Relaxed crystal structures

V2CN (P4/mmm), relaxed in r2SCAN:
{"group": "P4/mmm", "cell": {"a": 2.927, "c": 4.141}, "sites": [["V", "1a", 0, 0, 0], ["V", "1d", 0.5, 0.5, 0.5], ["C", "1c", 0.5, 0.5, 0], ["N", "1b", 0, 0, 0.5]]}

V2CN (P4/mmm), no spin, relaxed in r2SCAN:
{"group": "P4/mmm", "cell": {"a": 2.91, "c": 4.131}, "sites": [["V", "1a", 0, 0, 0], ["V", "1d", 0.5, 0.5, 0.5], ["C", "1c", 0.5, 0.5, 0], ["N", "1b", 0, 0, 0.5]]}

TiV2C3 (P63/mmc), relaxed in r2SCAN:
{"group": "P6_3/mmc", "cell": {"a": 2.964, "c": 14.827}, "sites": [["Ti", "2a", 0, 0, 0], ["V", "4f", "1/3", "2/3", 0.1615], ["C", "4f", "2/3", "1/3", 0.0872], ["C", "2b", 0, 0, 0.25]]}

ScV4C5 (R-3m), relaxed in r2SCAN:
{"group": "R-3m", "cell": {"a": 2.98, "c": 36.981}, "sites": [["Sc", "3a", 0, 0, 0], ["V", "6c", 0, 0, 0.404], ["V", "6c", 0, 0, 0.1991], ["C", "6c", 0, 0, 0.294], ["C", "6c", 0, 0, 0.1028], ["C", "3b", 0, 0, 0.5]]}
